Relaxed crystal structures

Cu2InAlSe4 (I-4), relaxed in HSEsol:
{"group": "I-4", "cell": {"a": 5.663, "c": 11.264}, "sites": [["Cu", "2a", 0, 0, 0], ["Cu", "2c", 0, 0.5, 0.25], ["In", "2b", 0, 0, 0.5], ["Al", "2d", 0, 0.5, 0.75], ["Se", "8g", 0.2349, 0.239, 0.8686]]}

Cu2BeSnSe4 (I-42m), relaxed in r2SCAN+rVV10:
{"group": "I-42m", "cell": {"a": 5.5, "c": 11.224}, "sites": [["Be", "2a", 0, 0, 0], ["Sn", "2b", 0, 0, 0.5], ["Cu", "4d", 0, 0.5, 0.25], ["Se", "8i", 0.2237, 0.2237, 0.1278]]}
